Relaxed surfaces of PdGaSn (F-43m)

Miller indices refer to the conventional cell with roughly a = 6.2 Å. A slab's termination, or an adsorbate's site, needn't be the most stable one. Unless it was free, the lattice is the bulk crystal's, which may come from another functional.

A (111) slab (3 Ga, 3 Pd and 3 Sn atoms), relaxed in RPBE with the first 5 atoms held:
9
Lattice="4.4928 0 0 -2.2464 3.8909 0 0 0 23.4509" pbc="T T F"
Ga 0 0 6.072
Pd 0 2.594 6.824
Sn 2.246 1.297 7.719
Ga 0 2.594 9.558
Pd 2.246 1.297 10.475
Sn 0 0 11.435
Ga 2.246 1.297 13.306
Pd 0 0 14.131
Sn 0 2.594 15.058

A (111) slab with C added as an adsorbate (1 C, 9 Ga, 9 Pd and 9 Sn atoms), relaxed in RPBE with the first 15 atoms held:
28
Lattice="0 7.7818 0 -6.7392 3.8909 0 0 0 23.4509" pbc="T T F"
Ga 0 0 6.072
Ga -2.246 3.891 6.072
Ga -4.493 7.782 6.072
Pd -4.493 2.594 6.824
Pd 0 2.594 6.824
Pd -2.246 6.485 6.824
Sn -2.246 1.297 7.719
Sn -4.493 5.188 7.719
Sn 0 5.188 7.719
Ga -4.493 2.594 9.558
Ga 0 2.594 9.558
Ga -2.246 6.485 9.558
Pd -2.246 1.297 10.475
Pd -4.493 5.188 10.475
Pd 0 5.188 10.475
Sn -2.223 3.877 11.374
Sn -4.506 7.809 11.366
Sn -0.03 7.779 11.366
Ga -4.495 5.189 13.102
Ga -0.24 5.394 13.335
Ga -2.545 9.184 13.335
Pd -0.209 0.323 14.089
Pd -2.448 4.008 14.085
Pd -4.877 7.801 14.089
C -5.892 5.996 14.312
Sn -2.403 6.658 15.038
Sn -4.721 10.424 15.038
Sn -0.547 2.91 15.762

A (111) slab with C added as an adsorbate (1 C, 9 Ga, 9 Pd and 9 Sn atoms), relaxed in RPBE with the first 15 atoms held:
28
Lattice="0 7.7818 0 -6.7392 3.8909 0 0 0 23.4509" pbc="T T F"
Sn -4.493 2.594 5.923
Sn 0 2.594 5.923
Sn -2.246 6.485 5.923
Pd 0 0 6.857
Pd -2.246 3.891 6.857
Pd -4.493 7.782 6.857
Ga -2.246 1.297 7.664
Ga -4.493 5.188 7.664
Ga 0 5.188 7.664
Sn 0 0 9.558
Sn -2.246 3.891 9.558
Sn -4.493 7.782 9.558
Pd -2.246 1.297 10.475
Pd -4.493 5.188 10.475
Pd 0 5.188 10.475
Ga 0 2.588 11.234
Ga -4.461 2.596 11.437
Ga -2.278 6.487 11.437
Sn 0 5.141 13.147
Sn -2.061 1.228 13.24
Sn -4.678 5.118 13.24
C 0 1.542 14.219
Pd -2.29 6.323 14.202
Pd -4.449 10.214 14.202
Pd 0 3.337 15.067
Ga 0 7.464 15.099
Ga -2.551 3.859 15.172
Ga -4.188 7.75 15.172

A (111) slab with C added as an adsorbate (1 C, 9 Ga, 9 Pd and 9 Sn atoms), relaxed in RPBE with the first 15 atoms held:
28
Lattice="0 7.7818 0 -6.7392 3.8909 0 0 0 23.4509" pbc="T T F"
Ga 0 0 6.072
Ga -2.246 3.891 6.072
Ga -4.493 7.782 6.072
Pd -4.493 2.594 6.824
Pd 0 2.594 6.824
Pd -2.246 6.485 6.824
Sn -2.246 1.297 7.719
Sn -4.493 5.188 7.719
Sn 0 5.188 7.719
Ga -4.493 2.594 9.558
Ga 0 2.594 9.558
Ga -2.246 6.485 9.558
Pd -2.246 1.297 10.475
Pd -4.493 5.188 10.475
Pd 0 5.188 10.475
Sn -0.008 7.777 11.279
Sn -2.238 3.884 11.421
Sn -4.495 7.793 11.421
Ga -2.27 1.344 13.223
Ga -4.345 5.273 13.201
Ga -6.71 9.035 13.223
Pd -0.349 7.58 13.942
Pd -2.044 3.776 14.16
Pd -4.492 8.015 14.16
C -5.495 4.609 14.805
Sn -2.448 6.369 15.175
Sn -4.362 2.797 15.4
Sn -6.497 6.497 15.4

A (111) slab (9 Ga, 9 Pd and 9 Sn atoms), relaxed in RPBE with the first 15 atoms held:
27
Lattice="0 7.7818 0 -6.7392 3.8909 0 0 0 23.4509" pbc="T T F"
Sn -4.493 2.594 5.923
Sn 0 2.594 5.923
Sn -2.246 6.485 5.923
Pd 0 0 6.857
Pd -2.246 3.891 6.857
Pd -4.493 7.782 6.857
Ga -2.246 1.297 7.664
Ga -4.493 5.188 7.664
Ga 0 5.188 7.664
Sn 0 0 9.558
Sn -2.246 3.891 9.558
Sn -4.493 7.782 9.558
Pd -2.246 1.297 10.475
Pd -4.493 5.188 10.475
Pd 0 5.188 10.475
Ga -4.493 2.595 11.373
Ga 0 2.595 11.376
Ga -2.246 6.486 11.373
Sn -2.247 1.302 13.233
Sn -4.493 5.193 13.233
Sn 0 5.194 13.233
Pd -4.493 2.6 14.128
Pd 0 2.6 14.129
Pd -2.246 6.491 14.128
Ga 0 0.005 14.869
Ga -2.247 3.897 14.868
Ga -4.492 7.788 14.868

A (111) slab with CH3 added as an adsorbate (1 C, 9 Ga, 3 H, 9 Pd and 9 Sn atoms), relaxed in RPBE with the first 15 atoms held:
31
Lattice="0 7.7818 0 -6.7392 3.8909 0 0 0 23.4509" pbc="T T F"
Sn -4.493 2.594 5.923
Sn 0 2.594 5.923
Sn -2.246 6.485 5.923
Pd 0 0 6.857
Pd -2.246 3.891 6.857
Pd -4.493 7.782 6.857
Ga -2.246 1.297 7.664
Ga -4.493 5.188 7.664
Ga 0 5.188 7.664
Sn 0 0 9.558
Sn -2.246 3.891 9.558
Sn -4.493 7.782 9.558
Pd -2.246 1.297 10.475
Pd -4.493 5.188 10.475
Pd 0 5.188 10.475
Ga -4.485 2.589 11.292
Ga 0.001 2.602 11.294
Ga -2.253 6.48 11.294
Sn -2.167 1.251 13.238
Sn -4.56 5.145 13.236
Sn -6.736 9.159 13.236
Pd -4.442 2.565 14.031
Pd -6.735 6.534 14.038
Pd -2.287 6.456 14.038
Ga -2.243 3.888 14.718
Ga -4.488 7.781 14.718
Ga -6.731 3.886 14.924
C -6.71 3.874 16.946
H -0.862 0.498 17.328
H -5.807 4.387 17.302
H -6.703 10.617 17.302

A (111) slab with CH3 added as an adsorbate (1 C, 9 Ga, 3 H, 9 Pd and 9 Sn atoms), relaxed in RPBE with the first 15 atoms held:
31
Lattice="0 7.7818 0 -6.7392 3.8909 0 0 0 23.4509" pbc="T T F"
Ga 0 0 6.072
Ga -2.246 3.891 6.072
Ga -4.493 7.782 6.072
Pd -4.493 2.594 6.824
Pd 0 2.594 6.824
Pd -2.246 6.485 6.824
Sn -2.246 1.297 7.719
Sn -4.493 5.188 7.719
Sn 0 5.188 7.719
Ga -4.493 2.594 9.558
Ga 0 2.594 9.558
Ga -2.246 6.485 9.558
Pd -2.246 1.297 10.475
Pd -4.493 5.188 10.475
Pd 0 5.188 10.475
Sn 0 0.004 11.347
Sn -2.243 3.889 11.347
Sn -4.497 7.78 11.347
Ga -2.246 1.297 13.319
Ga -4.493 5.188 13.319
Ga 0 5.187 13.319
Pd -2.251 3.893 14.053
Pd -4.489 7.785 14.053
Pd -6.739 11.668 14.053
Sn -4.493 2.594 15.03
Sn 0 2.594 15.017
Sn -2.246 6.485 15.027
C 0 2.594 17.242
H -0.84 1.981 17.593
H -0.111 3.628 17.593
H -5.789 6.064 17.593
